Relaxed point defects in Ta3Li11O12F2 (C2/m)

Each is one defect in a periodic cell, named by the atoms that it adds and removes. Nearby atoms may have rearranged, and its site needn't be the most stable one. Unless it was free, the lattice is the bulk crystal's, which may come from another functional.

One interstitial H atom (F20HLi110O120Ta30, charge +1), loosely relaxed in r2SCAN+rVV10:
281
Lattice="9.437 0 -0.0078 4.7185 -10.0651 -0.0039 4.2064 0 -26.2574" pbc="T T T"
O 12.371 -8.053 -25.915
O 7.652 -6.041 -25.914
O 12.37 -4.027 -25.916
O 7.652 -2.015 -25.913
O 12.37 -0.001 -25.919
Li 16.769 -8.054 -25.764
Li 12.051 -6.039 -25.759
Li 7.331 -4.027 -25.756
Li 12.05 -2.015 -25.76
Li 7.333 -0.002 -25.755
O 9.307 -8.054 -24.798
O 14.026 -6.042 -24.8
O 9.307 -4.029 -24.797
O 14.025 -2.015 -24.8
O 9.307 -0.002 -24.796
Ta 14.048 -8.054 -24.702
Ta 9.329 -6.041 -24.699
Ta 14.047 -4.029 -24.704
Ta 9.328 -2.015 -24.7
Ta 4.61 -0.003 -24.696
O 15.792 -8.054 -23.943
O 11.073 -6.041 -23.94
O 6.354 -4.028 -23.936
O 11.072 -2.015 -23.94
O 6.355 -0.002 -23.935
Li 11.172 -8.054 -23.687
Li 15.89 -6.041 -23.693
Li 11.172 -4.028 -23.687
Li 6.453 -2.016 -23.683
Li 11.171 -0.003 -23.688
O 13.056 -8.054 -23.097
O 8.337 -6.042 -23.096
O 13.056 -4.029 -23.098
O 8.338 -2.016 -23.094
O 13.055 -0.002 -23.1
Li 8.168 -8.054 -22.953
Li 12.889 -6.041 -22.952
Li 12.889 -2.015 -22.953
Li 8.17 -4.029 -22.95
Li 8.17 -0.003 -22.948
Li 15.164 -8.055 -21.998
Li 10.448 -6.042 -21.993
Li 5.729 -4.029 -21.989
Li 10.447 -2.017 -21.993
Li 5.73 -0.004 -21.988
O 14.995 -6.043 -21.852
O 10.278 -8.055 -21.848
O 10.278 -4.03 -21.847
O 5.559 -2.016 -21.843
O 10.277 -0.003 -21.847
Li 12.163 -8.055 -21.255
Li 7.445 -6.041 -21.258
Li 12.163 -4.029 -21.258
Li 7.444 -2.017 -21.254
Li 12.163 -0.005 -21.262
O 7.545 -8.056 -21.005
O 12.265 -6.043 -21.004
O 7.547 -4.03 -21.002
O 12.266 -2.017 -21.005
O 7.546 -0.004 -21
Ta 9.285 -8.055 -20.245
O 14.028 -8.056 -20.15
Ta 14.01 -6.042 -20.243
Ta 9.29 -4.029 -20.24
O 14.029 -4.03 -20.151
Ta 4.572 -2.017 -20.235
Ta 9.291 -0.004 -20.239
O 9.31 -6.044 -20.147
O 9.31 -2.017 -20.147
O 4.592 -0.003 -20.143
Li 16.003 -8.057 -19.193
Li 11.29 -6.04 -19.189
Li 6.571 -4.031 -19.185
Li 11.289 -2.017 -19.189
Li 6.571 -0.009 -19.184
O 10.976 -8.057 -19.04
O 6.252 -6.044 -19.035
O 10.972 -4.028 -19.039
O 6.254 -2.02 -19.034
O 10.97 -0.004 -19.04
O 8.432 -8.057 -18.316
O 13.151 -6.044 -18.317
O 8.434 -4.03 -18.316
O 13.153 -2.018 -18.319
O 8.432 -0.004 -18.312
Li 12.856 -8.056 -18.191
Li 8.122 -6.041 -18.195
Li 12.844 -4.031 -18.19
Li 8.126 -2.018 -18.186
Li 3.404 -0.008 -18.191
O 14.817 -8.057 -17.226
O 10.098 -6.045 -17.221
O 5.374 -4.033 -17.208
O 10.092 -2.017 -17.212
O 5.381 -0.004 -17.215
Ta 10.133 -8.057 -17.144
Ta 14.841 -6.046 -17.131
Ta 10.126 -4.032 -17.127
Ta 5.409 -2.019 -17.123
Ta 10.123 -0.005 -17.128
O 11.862 -8.056 -16.352
O 7.149 -6.038 -16.377
O 11.866 -4.036 -16.366
O 7.148 -2.015 -16.362
O 11.867 -0.013 -16.38
Li 7.3 -8.058 -16.206
Li 7.285 -4.027 -16.164
Li 12.005 -2.026 -16.173
Li 12.004 -6.047 -16.144
Li 7.285 -0.003 -16.144
O 13.887 -10.056 -15.483
O 9.162 -8.057 -15.505
O 13.889 -6.059 -15.482
O 9.161 -4.033 -15.491
O 4.443 -2.018 -15.487
Li 8.936 -6.04 -15.374
Li 4.221 -0.009 -15.373
Li 13.69 -8.057 -15.338
Li 13.685 -4.036 -15.347
Li 8.965 -2.016 -15.346
F 6.429 -8.059 -14.468
Li 10.927 -8.053 -14.484
F 11.107 -10.04 -14.408
F 11.103 -6.073 -14.41
Li 6.336 -6.014 -14.437
F 6.37 -4.027 -14.418
Li 11.04 -4.036 -14.43
Li 6.325 -2.016 -14.426
F 11.092 -2.026 -14.422
Li 11.067 -0.045 -14.45
Li 8.265 -8.055 -13.663
F 8.238 -6.031 -13.59
Li 12.962 -6.038 -13.583
Li 8.239 -4.014 -13.621
F 12.963 -4.049 -13.571
Li 3.52 -2.038 -13.62
F 8.242 -2 -13.57
F 3.523 -0.017 -13.587
Li 8.244 -0.015 -13.588
F 13.083 -8.05 -13.369
Li 15.113 -8.091 -12.83
F 14.917 -10.057 -12.697
F 10.06 -8.06 -12.739
F 5.471 -6.061 -12.674
Li 10.105 -6.006 -12.718
Li 5.427 -4.026 -12.697
F 10.148 -4.028 -12.707
F 5.424 -2.022 -12.704
Li 10.146 -2.023 -12.702
Li 5.366 -0.051 -12.719
F 11.972 -10.042 -11.856
F 7.342 -8.055 -11.861
Li 11.688 -8.106 -11.91
F 11.978 -6.085 -11.859
Li 7.356 -6.002 -11.879
F 7.308 -4.015 -11.851
Li 12.048 -4.035 -11.875
Li 7.325 -2.009 -11.872
F 12.029 -2.027 -11.854
Li 2.64 -0.047 -11.87
H 13.569 -7.924 -11.701
Li 9.24 -8.052 -10.995
Li 9.385 -4.018 -10.966
Li 4.66 -2.023 -10.962
Li 4.781 -5.976 -10.888
Li 9.456 -0.03 -10.929
O 13.98 -8.042 -10.825
O 9.198 -6.036 -10.794
O 4.496 -4.034 -10.776
O 9.213 -2.003 -10.788
O 4.475 -0.006 -10.79
Li 11.078 -6.028 -10.169
Li 6.42 -8.046 -10.135
Li 6.378 -4.006 -10.131
Li 11.09 -2.022 -10.141
Li 6.347 -0.017 -10.141
O 6.499 -10.055 -9.909
O 11.218 -8.054 -9.946
O 6.506 -6.037 -9.903
O 11.22 -4.031 -9.918
O 6.503 -2.007 -9.909
Ta 8.245 -2.011 -9.154
O 12.995 -10.04 -9.091
O 8.268 -8.05 -9.068
O 12.987 -6.058 -9.085
Ta 8.248 -6.025 -9.149
Ta 3.519 -4.022 -9.145
O 8.272 -4.017 -9.066
O 3.544 -2.018 -9.059
Ta 3.52 -0.008 -9.147
Ta 12.868 -8.049 -9.039
Li 14.956 -10.062 -8.1
Li 10.151 -8.051 -8.071
Li 5.525 -6.037 -8.085
Li 10.238 -4.022 -8.098
Li 5.522 -2.014 -8.094
O 9.925 -10.062 -7.965
O 5.189 -8.05 -7.975
O 9.926 -6.04 -7.961
O 5.206 -4.029 -7.957
O 9.927 -2.006 -7.964
O 12.069 -8.049 -7.269
O 12.104 -4.033 -7.251
O 7.385 -10.061 -7.242
O 7.386 -6.038 -7.242
O 7.388 -2 -7.25
Li 7.09 -8.049 -7.107
Li 11.761 -6.009 -7.061
Li 7.063 -4.021 -7.084
Li 2.343 -2.013 -7.081
Li 7.044 -0.024 -7.053
O 13.759 -10.052 -6.144
O 9.04 -8.05 -6.137
O 4.323 -6.049 -6.135
O 9.038 -4.021 -6.132
O 4.32 -2.014 -6.127
Ta 13.821 -8.051 -6.018
Ta 9.053 -6.033 -6.026
Ta 4.345 -4.024 -6.032
Ta 9.061 -2.013 -6.036
Ta 4.336 -0.002 -6.023
O 10.803 -10.061 -5.278
O 6.101 -8.05 -5.258
O 10.803 -6.039 -5.275
O 6.087 -4.027 -5.271
O 10.805 -2.009 -5.276
Li 10.889 -8.05 -4.986
Li 6.189 -6.024 -4.978
Li 10.9 -4.024 -4.996
Li 6.181 -2.012 -4.989
Li 1.471 -0.012 -4.976
O 12.786 -8.051 -4.451
O 8.073 -10.064 -4.426
O 8.071 -6.038 -4.425
O 3.352 -4.03 -4.431
O 8.07 -2.006 -4.435
Li 12.627 -10.063 -4.271
Li 12.625 -6.038 -4.272
Li 7.915 -4.019 -4.26
Li 3.196 -2.017 -4.257
Li 7.936 -8.051 -4.25
Li 5.493 -8.051 -3.275
Li 10.184 -6.037 -3.309
Li 5.468 -4.026 -3.304
Li 10.187 -2.013 -3.309
Li 5.465 -0.001 -3.305
O 5.295 -10.062 -3.179
O 10.008 -8.052 -3.184
O 5.295 -6.041 -3.178
O 10.01 -4.025 -3.183
O 5.292 -2.013 -3.179
Li 11.889 -8.052 -2.561
Li 7.174 -6.036 -2.552
Li 2.455 -4.027 -2.561
Li 7.173 -2.012 -2.562
Li 2.456 -0.002 -2.548
O 11.997 -10.063 -2.342
O 7.281 -8.052 -2.33
O 11.997 -6.042 -2.342
O 7.279 -4.025 -2.334
O 2.561 -2.014 -2.331
Ta 9.027 -8.052 -1.564
Ta 4.305 -6.039 -1.565
Ta 9.026 -4.026 -1.568
Ta 4.306 -2.013 -1.564
Ta 9.024 0 -1.57
O 4.328 -8.053 -1.482
O 9.045 -6.04 -1.483
O 4.326 -4.027 -1.482
O 9.045 -2.012 -1.486
O 4.326 0 -1.479
Li 6.301 -8.053 -0.496
Li 11.02 -6.039 -0.505
Li 6.302 -4.027 -0.502
Li 1.583 -2.015 -0.499
Li 6.301 -0.002 -0.502
O 10.703 -8.053 -0.368
O 5.985 -6.04 -0.365
O 10.702 -4.027 -0.369
O 5.984 -2.014 -0.364
O 1.266 -0.002 -0.361

One interstitial H atom (F20HLi110O120Ta30, charge -1), loosely relaxed in r2SCAN+rVV10:
281
Lattice="9.437 0 -0.0078 4.7185 -10.0651 -0.0039 4.2064 0 -26.2574" pbc="T T T"
O 12.466 -3.961 -25.993
O 12.389 -8.049 -25.931
O 7.69 -6.034 -25.937
O 7.625 -1.945 -25.935
O 12.368 -0.016 -25.933
Li 12.052 -10.045 -25.757
Li 16.813 -8.017 -25.763
Li 12.077 -6.024 -25.759
Li 7.308 -4.026 -25.745
Li 12.017 -2.014 -25.729
H 10.702 -4.732 -25.21
O 14.025 -10.041 -24.802
O 9.334 -8.055 -24.834
O 14.01 -6.028 -24.816
O 14.03 -2.006 -24.786
Ta 9.324 -9.997 -24.715
Ta 14.055 -8.038 -24.706
Ta 9.473 -5.896 -24.748
Ta 14.046 -3.996 -24.712
O 8.925 -3.924 -24.672
Ta 9.246 -2.017 -24.665
O 15.805 -8.033 -23.957
O 11.065 -10.059 -23.926
O 6.318 -4.009 -23.895
O 11.018 -2.049 -23.933
O 11.091 -6.217 -23.757
Li 15.986 -6.022 -23.76
Li 6.41 -1.983 -23.656
Li 11.16 -0.002 -23.716
Li 11.159 -8.087 -23.636
Li 11.184 -4.027 -23.597
O 17.761 -10.057 -23.114
O 13.097 -8.063 -23.075
O 8.407 -6.004 -23.099
O 13.038 -4.027 -23.105
Li 8.208 -7.977 -23.007
Li 12.869 -2 -22.98
O 8.306 -1.921 -23.026
Li 12.879 -10.034 -22.945
Li 12.864 -6.058 -22.946
Li 8.096 -4.027 -22.944
Li 15.168 -8.042 -22.022
Li 10.352 -6.072 -22.007
Li 5.7 -4.025 -21.99
Li 10.42 -2.003 -21.995
Li 5.713 -0.003 -21.984
O 15 -10.057 -21.831
O 10.277 -8.094 -21.798
O 15.006 -6.033 -21.833
O 10.286 -4.014 -21.814
O 5.55 -2.003 -21.818
Li 16.89 -10.051 -21.301
Li 7.48 -6.031 -21.329
Li 12.162 -8.041 -21.25
Li 12.166 -4.036 -21.248
Li 7.437 -1.994 -21.242
O 12.261 -10.049 -20.969
O 7.541 -8.042 -20.993
O 12.269 -6.042 -20.968
O 7.54 -4.017 -20.977
O 12.255 -2.011 -20.995
Ta 14.011 -10.058 -20.23
Ta 9.273 -8.051 -20.218
Ta 14.019 -6.039 -20.234
Ta 9.284 -4.025 -20.226
Ta 4.556 -2.009 -20.219
O 14.037 -8.048 -20.123
O 9.305 -6.038 -20.127
O 14.023 -4.023 -20.134
O 9.306 -2.007 -20.121
O 4.566 -0.003 -20.108
Li 11.285 -10.059 -19.171
Li 15.996 -8.047 -19.18
Li 11.29 -6.04 -19.18
Li 6.564 -4.024 -19.173
Li 11.275 -2.011 -19.175
O 15.683 -10.063 -19.017
O 10.961 -8.05 -19.009
O 6.247 -6.035 -19.003
O 10.964 -4.025 -19.015
O 6.244 -2.009 -19.015
O 13.145 -10.061 -18.297
O 8.418 -8.052 -18.289
O 13.146 -6.037 -18.295
O 8.424 -4.023 -18.296
O 13.139 -2.017 -18.299
Li 12.835 -8.048 -18.172
Li 8.113 -6.036 -18.169
Li 12.834 -4.029 -18.173
Li 8.119 -2.009 -18.173
Li 3.396 0 -18.169
O 14.806 -8.051 -17.196
O 10.085 -6.038 -17.194
O 5.368 -4.024 -17.191
O 10.086 -2.013 -17.196
O 5.367 0 -17.192
Ta 14.833 -10.063 -17.113
Ta 10.116 -8.05 -17.11
Ta 14.831 -6.038 -17.113
Ta 10.115 -4.026 -17.111
Ta 5.397 -2.013 -17.108
O 11.856 -4.026 -16.351
O 7.138 -2.012 -16.35
O 11.857 -0.001 -16.351
O 11.856 -8.051 -16.349
O 7.138 -6.037 -16.345
Li 7.276 -8.051 -16.137
Li 11.993 -6.038 -16.137
Li 7.274 -4.026 -16.135
Li 11.993 -2.013 -16.14
Li 7.274 0 -16.134
O 9.15 -8.051 -15.471
O 13.868 -6.038 -15.473
O 9.15 -4.024 -15.473
O 4.432 -2.012 -15.47
O 9.15 0 -15.471
Li 13.676 -8.051 -15.327
Li 8.955 -6.038 -15.325
Li 13.676 -4.024 -15.328
Li 8.957 -2.013 -15.325
Li 4.238 0 -15.322
F 6.356 -8.052 -14.406
Li 11.031 -8.052 -14.407
Li 6.314 -6.039 -14.403
F 11.075 -6.038 -14.41
F 6.356 -4.025 -14.407
Li 11.032 -4.026 -14.407
Li 6.313 -2.013 -14.404
F 11.074 -2.014 -14.41
F 6.356 -0.001 -14.407
Li 11.033 0 -14.407
Li 8.231 -8.052 -13.592
F 12.944 -8.053 -13.57
F 8.226 -6.039 -13.566
Li 12.95 -6.039 -13.594
Li 8.231 -4.026 -13.592
F 12.946 -4.025 -13.57
Li 3.512 -2.013 -13.587
F 8.225 -2.013 -13.567
F 3.508 -0.001 -13.563
Li 8.231 -0.001 -13.591
F 10.14 -8.054 -12.694
Li 14.85 -8.053 -12.682
F 5.42 -6.04 -12.69
Li 10.131 -6.04 -12.679
Li 5.413 -4.027 -12.674
F 10.139 -4.027 -12.695
F 5.42 -2.013 -12.69
Li 10.131 -2.014 -12.678
Li 5.413 -0.001 -12.675
F 10.139 -0.001 -12.693
Li 12.047 -8.053 -11.865
Li 7.328 -6.041 -11.86
F 12.009 -6.04 -11.853
Li 12.047 -4.028 -11.865
Li 7.328 -2.015 -11.861
F 12.008 -2.015 -11.852
Li 2.61 -0.002 -11.856
F 7.291 -8.054 -11.849
F 7.289 -4.028 -11.85
F 7.29 -0.002 -11.849
Li 9.401 -8.054 -10.943
Li 4.683 -6.041 -10.939
Li 9.401 -4.029 -10.943
Li 4.682 -2.015 -10.939
Li 9.401 -0.002 -10.942
O 13.93 -8.054 -10.794
O 9.211 -6.042 -10.79
O 4.492 -4.028 -10.786
O 9.211 -2.016 -10.79
O 4.492 -0.003 -10.785
Li 6.369 -8.055 -10.127
Li 11.086 -6.042 -10.131
Li 6.368 -4.029 -10.127
Li 11.086 -2.016 -10.13
Li 6.369 -0.002 -10.128
O 11.222 -8.055 -9.914
O 6.504 -6.042 -9.91
O 11.222 -4.029 -9.913
O 6.504 -2.016 -9.91
O 1.786 -0.003 -9.905
Ta 12.964 -8.055 -9.158
Ta 8.246 -6.042 -9.152
Ta 8.245 -2.016 -9.154
O 8.274 -8.055 -9.065
O 12.993 -6.042 -9.069
Ta 3.527 -4.029 -9.149
O 8.273 -4.029 -9.066
O 3.555 -2.017 -9.06
Ta 3.528 -0.003 -9.148
O 8.274 -0.003 -9.066
Li 10.245 -8.056 -8.094
Li 5.528 -6.044 -8.09
Li 10.245 -4.031 -8.095
Li 5.526 -2.017 -8.09
Li 10.244 -0.004 -8.094
O 5.219 -8.057 -7.965
O 9.938 -6.044 -7.969
O 5.221 -4.03 -7.965
O 9.938 -2.018 -7.969
O 5.219 -0.004 -7.963
O 12.116 -8.057 -7.251
O 7.398 -6.043 -7.247
O 12.117 -4.03 -7.249
O 7.398 -2.017 -7.247
O 2.679 -0.004 -7.241
Li 7.08 -8.055 -7.09
Li 11.798 -6.044 -7.094
Li 7.082 -4.031 -7.092
Li 2.364 -2.017 -7.088
Li 7.08 -0.005 -7.092
O 9.058 -8.058 -6.138
O 4.341 -6.044 -6.139
O 9.059 -4.031 -6.142
O 4.342 -2.018 -6.136
O 9.059 -0.006 -6.142
Ta 13.795 -8.057 -6.044
Ta 9.077 -6.045 -6.037
Ta 4.361 -4.033 -6.037
Ta 9.08 -2.02 -6.042
Ta 4.359 -0.005 -6.035
O 6.103 -8.058 -5.28
O 10.824 -6.046 -5.289
O 6.105 -4.031 -5.282
O 10.825 -2.015 -5.288
O 6.104 -0.007 -5.279
Li 10.919 -8.057 -5.006
Li 6.195 -6.046 -4.988
Li 10.929 -4.032 -5.014
Li 6.197 -2.019 -5.003
Li 1.482 -0.003 -4.998
O 12.802 -8.063 -4.447
O 8.084 -6.046 -4.438
O 3.376 -4.028 -4.434
O 8.084 -2.02 -4.446
O 3.369 -0.007 -4.434
Li 7.931 -8.056 -4.266
Li 12.669 -6.046 -4.262
Li 7.924 -4.037 -4.279
Li 3.221 -2.019 -4.261
Li 7.923 -0.008 -4.279
Li 5.477 -8.058 -3.311
Li 10.222 -6.05 -3.322
Li 5.477 -4.038 -3.314
Li 10.222 -2.012 -3.319
Li 5.486 -0.01 -3.304
O 10.028 -8.058 -3.197
O 5.284 -6.043 -3.204
O 10.059 -4.028 -3.22
O 5.311 -2.019 -3.18
O 0.589 -0.002 -3.19
Li 11.907 -8.065 -2.572
Li 2.486 -4.031 -2.568
Li 7.204 -2.026 -2.597
Li 2.474 -0.006 -2.568
Li 7.154 -6.053 -2.527
O 7.302 -8.069 -2.35
O 11.997 -6.051 -2.362
O 7.316 -4.032 -2.36
O 7.283 -0.03 -2.352
O 2.587 -2.017 -2.344
Ta 9.047 -8.058 -1.575
Ta 4.304 -6.059 -1.559
Ta 9.079 -4.03 -1.599
Ta 4.328 -2.022 -1.556
Ta 9.029 -0.011 -1.582
O 4.294 -8.077 -1.526
O 9.071 -6.041 -1.507
O 4.357 -4.033 -1.488
O 9.085 -2.018 -1.539
O 4.36 -0.002 -1.498
Li 6.362 -4.025 -0.592
Li 6.311 -8.082 -0.507
O 6.004 -6.17 -0.478
Li 11.047 -6.038 -0.517
Li 1.593 -1.997 -0.507
Li 6.301 -0.009 -0.485
O 10.721 -8.048 -0.376
O 10.752 -4.031 -0.385
O 1.267 -0.004 -0.374
O 5.969 -2.045 -0.334

One interstitial H atom (F20HLi110O120Ta30, atomic moments summing to 0.8 μB), loosely relaxed in r2SCAN+rVV10:
281
Lattice="9.437 0 -0.0078 4.7185 -10.0651 -0.0039 4.2064 0 -26.2574" pbc="T T T"
O 12.369 -8.053 -25.909
O 7.651 -6.04 -25.907
O 12.369 -4.028 -25.91
O 7.65 -2.014 -25.906
O 12.369 -0.002 -25.911
Li 16.769 -8.053 -25.769
Li 12.05 -6.04 -25.765
Li 7.331 -4.027 -25.761
Li 12.049 -2.015 -25.765
Li 7.331 -0.002 -25.761
O 9.304 -8.054 -24.789
O 14.023 -6.041 -24.792
O 9.304 -4.028 -24.788
O 14.022 -2.015 -24.792
O 9.304 -0.001 -24.788
Ta 14.043 -8.054 -24.708
Ta 9.325 -6.041 -24.704
Ta 14.043 -4.028 -24.708
Ta 9.325 -2.015 -24.704
Ta 4.607 -0.002 -24.7
O 15.789 -8.054 -23.94
O 11.07 -6.041 -23.936
O 6.351 -4.028 -23.932
O 11.07 -2.015 -23.935
O 6.351 -0.002 -23.931
Li 11.173 -8.054 -23.695
Li 15.891 -6.04 -23.7
Li 11.173 -4.028 -23.695
Li 6.454 -2.015 -23.691
Li 11.172 -0.002 -23.696
O 13.056 -8.054 -23.093
O 8.337 -6.041 -23.091
O 13.056 -4.028 -23.094
O 8.337 -2.015 -23.09
O 13.055 -0.002 -23.095
Li 8.164 -8.054 -22.959
Li 12.884 -6.041 -22.959
Li 8.166 -4.028 -22.956
Li 12.884 -2.015 -22.959
Li 8.165 -0.002 -22.955
Li 15.16 -8.054 -22.006
Li 10.444 -6.041 -22
Li 5.725 -4.028 -21.997
Li 10.443 -2.016 -22.001
Li 5.725 -0.003 -21.996
O 10.278 -8.054 -21.844
O 14.997 -6.041 -21.849
O 10.279 -4.029 -21.843
O 5.56 -2.015 -21.84
O 10.278 -0.002 -21.845
Li 12.164 -8.054 -21.264
Li 7.446 -6.04 -21.265
Li 12.165 -4.028 -21.266
Li 7.446 -2.016 -21.262
Li 12.165 -0.004 -21.269
O 7.547 -8.054 -21.001
O 12.265 -6.041 -21.001
O 7.548 -4.029 -20.999
O 12.266 -2.015 -21.002
O 7.547 -0.003 -20.998
Ta 9.288 -8.054 -20.24
Ta 14.01 -6.041 -20.241
Ta 9.291 -4.028 -20.236
Ta 4.573 -2.016 -20.231
Ta 9.292 -0.003 -20.237
O 14.029 -8.055 -20.147
O 9.311 -6.042 -20.143
O 14.029 -4.029 -20.148
O 9.311 -2.015 -20.144
O 4.592 -0.002 -20.139
Li 16.002 -8.055 -19.192
Li 11.289 -6.038 -19.187
Li 6.57 -4.03 -19.184
Li 11.288 -2.016 -19.188
Li 6.57 -0.006 -19.183
O 10.976 -8.055 -19.037
O 6.252 -6.043 -19.033
O 10.973 -4.027 -19.036
O 6.255 -2.018 -19.032
O 10.971 -0.002 -19.038
O 8.432 -8.055 -18.313
O 13.151 -6.042 -18.315
O 8.433 -4.029 -18.314
O 13.152 -2.017 -18.317
O 8.433 -0.003 -18.311
Li 12.854 -8.055 -18.189
Li 8.124 -6.039 -18.19
Li 12.845 -4.029 -18.186
Li 8.127 -2.016 -18.182
Li 3.406 -0.006 -18.187
O 14.817 -8.055 -17.225
O 10.099 -6.043 -17.22
O 5.375 -4.031 -17.208
O 10.092 -2.016 -17.213
O 5.38 -0.003 -17.215
Ta 10.133 -8.056 -17.138
Ta 14.841 -6.043 -17.127
Ta 10.125 -4.029 -17.124
Ta 5.407 -2.017 -17.12
Ta 10.122 -0.003 -17.124
O 11.863 -8.055 -16.354
O 7.149 -6.036 -16.374
O 11.866 -4.033 -16.367
O 7.147 -2.013 -16.362
O 11.867 -0.01 -16.379
Li 7.298 -8.056 -16.192
Li 7.283 -4.025 -16.154
Li 12.003 -2.023 -16.161
Li 12.002 -6.042 -16.14
Li 7.283 -0.004 -16.136
O 13.884 -10.056 -15.485
O 9.162 -8.055 -15.502
O 13.885 -6.055 -15.484
O 9.159 -4.03 -15.491
O 4.441 -2.017 -15.487
Li 8.944 -6.038 -15.358
Li 4.226 -0.008 -15.356
Li 13.68 -8.055 -15.327
Li 13.686 -4.033 -15.336
Li 8.965 -2.014 -15.333
F 6.422 -8.057 -14.467
Li 10.95 -8.054 -14.465
F 11.093 -10.044 -14.416
F 11.092 -6.065 -14.417
Li 6.336 -6.01 -14.426
F 6.364 -4.026 -14.422
Li 11.04 -4.032 -14.416
Li 6.322 -2.015 -14.412
F 11.084 -2.023 -14.427
Li 11.059 -0.042 -14.435
Li 8.269 -8.055 -13.646
F 8.232 -6.031 -13.593
Li 12.956 -6.04 -13.575
Li 8.235 -4.014 -13.602
F 12.954 -4.045 -13.578
Li 3.516 -2.034 -13.6
F 8.233 -2.001 -13.575
F 3.514 -0.015 -13.589
Li 8.239 -0.006 -13.573
F 13.038 -8.051 -13.42
Li 15.118 -8.073 -12.813
F 14.904 -10.049 -12.707
F 10.055 -8.057 -12.745
F 5.464 -6.067 -12.69
Li 10.098 -6.002 -12.696
Li 5.418 -4.022 -12.672
F 10.14 -4.029 -12.713
F 5.419 -2.017 -12.709
Li 10.138 -2.022 -12.676
Li 5.369 -0.049 -12.695
F 11.969 -10.036 -11.869
F 7.347 -8.055 -11.868
Li 11.673 -8.082 -11.895
F 11.973 -6.084 -11.87
Li 7.357 -6.003 -11.861
F 7.295 -4.022 -11.863
Li 12.056 -4.032 -11.855
Li 7.335 -2.012 -11.851
F 12.016 -2.02 -11.867
Li 2.637 -0.043 -11.856
H 13.558 -7.971 -11.715
Li 9.247 -8.053 -10.972
O 14.003 -8.052 -10.857
Li 4.77 -5.984 -10.885
Li 9.396 -4.012 -10.943
Li 4.673 -2.03 -10.94
Li 9.466 -0.04 -10.909
O 9.196 -6.038 -10.8
O 4.493 -4.029 -10.801
O 9.213 -2.009 -10.805
O 4.475 -0.005 -10.797
Li 6.416 -8.051 -10.119
Li 11.076 -6.031 -10.15
Li 6.369 -4.007 -10.121
Li 11.085 -2.029 -10.129
Li 6.352 -0.013 -10.135
O 11.213 -8.056 -9.974
O 6.5 -10.06 -9.914
O 6.503 -6.041 -9.91
O 11.216 -4.028 -9.932
O 6.498 -2.014 -9.922
Ta 8.246 -6.018 -9.15
Ta 8.238 -1.987 -9.15
O 8.27 -8.052 -9.072
O 12.976 -6.03 -9.072
Ta 3.517 -4.049 -9.147
O 8.27 -4.029 -9.064
O 3.548 -2.009 -9.06
Ta 3.523 -0.02 -9.148
O 8.259 -0.007 -9.067
Ta 12.864 -8.05 -9.046
Li 14.955 -10.063 -8.1
Li 10.16 -8.053 -8.083
Li 5.521 -6.041 -8.088
Li 10.238 -4.019 -8.105
Li 5.52 -2.021 -8.1
O 9.928 -10.062 -7.964
O 5.193 -8.052 -7.976
O 9.929 -6.043 -7.961
O 5.21 -4.027 -7.958
O 9.929 -2.013 -7.961
O 7.387 -10.061 -7.241
O 12.075 -8.051 -7.222
O 7.388 -6.044 -7.24
O 12.104 -4.022 -7.24
O 7.385 -2.016 -7.234
Li 7.087 -8.053 -7.096
Li 11.776 -6.015 -7.069
Li 7.07 -4.022 -7.084
Li 2.349 -2.017 -7.08
Li 7.06 -0.024 -7.065
O 9.046 -8.053 -6.132
O 4.329 -6.038 -6.133
O 9.045 -4.032 -6.127
O 4.328 -2.009 -6.125
O 9.046 -0.002 -6.136
Ta 13.795 -8.053 -6.033
Ta 9.061 -6.033 -6.036
Ta 4.344 -4.035 -6.041
Ta 9.06 -2.006 -6.044
Ta 4.344 -0.008 -6.034
O 6.1 -8.052 -5.253
O 10.808 -6.041 -5.27
O 6.093 -4.026 -5.264
O 10.81 -2.013 -5.265
O 6.091 0.001 -5.27
Li 10.905 -8.052 -5.006
Li 6.197 -6.033 -5.004
Li 10.911 -4.021 -5.015
Li 6.194 -2.02 -5.011
Li 1.478 -0.009 -5
O 12.799 -8.052 -4.426
O 8.081 -6.041 -4.423
O 3.362 -4.029 -4.421
O 8.082 -2.011 -4.421
O 3.363 -0.001 -4.421
Li 7.919 -8.053 -4.28
Li 12.624 -6.04 -4.287
Li 7.909 -4.021 -4.283
Li 3.187 -2.019 -4.281
Li 7.908 0 -4.282
Li 5.481 -8.052 -3.31
Li 10.184 -6.038 -3.325
Li 5.464 -4.026 -3.327
Li 10.182 -2.014 -3.332
Li 5.466 -0.002 -3.322
O 10.017 -8.053 -3.178
O 5.303 -6.039 -3.172
O 10.02 -4.028 -3.177
O 5.302 -2.012 -3.174
O 0.585 0.001 -3.169
Li 11.904 -8.052 -2.588
Li 7.186 -6.038 -2.584
Li 2.469 -4.026 -2.588
Li 7.188 -2.014 -2.591
Li 2.468 -0.002 -2.581
O 7.284 -8.053 -2.332
O 12.002 -6.041 -2.337
O 7.284 -4.026 -2.332
O 2.565 -2.014 -2.329
O 7.283 0 -2.333
Ta 9.028 -8.053 -1.573
Ta 4.31 -6.04 -1.572
Ta 9.029 -4.026 -1.575
Ta 4.31 -2.015 -1.572
Ta 9.028 -0.001 -1.576
O 4.332 -8.053 -1.472
O 9.048 -6.04 -1.476
O 4.33 -4.027 -1.473
O 9.049 -2.014 -1.477
O 4.33 -0.001 -1.472
Li 6.303 -8.053 -0.508
Li 11.022 -6.04 -0.515
Li 6.304 -4.027 -0.511
Li 1.585 -2.015 -0.508
Li 6.303 -0.002 -0.511
O 10.702 -8.053 -0.358
O 5.983 -6.04 -0.354
O 10.701 -4.027 -0.358
O 5.983 -2.015 -0.354
O 1.265 -0.002 -0.35
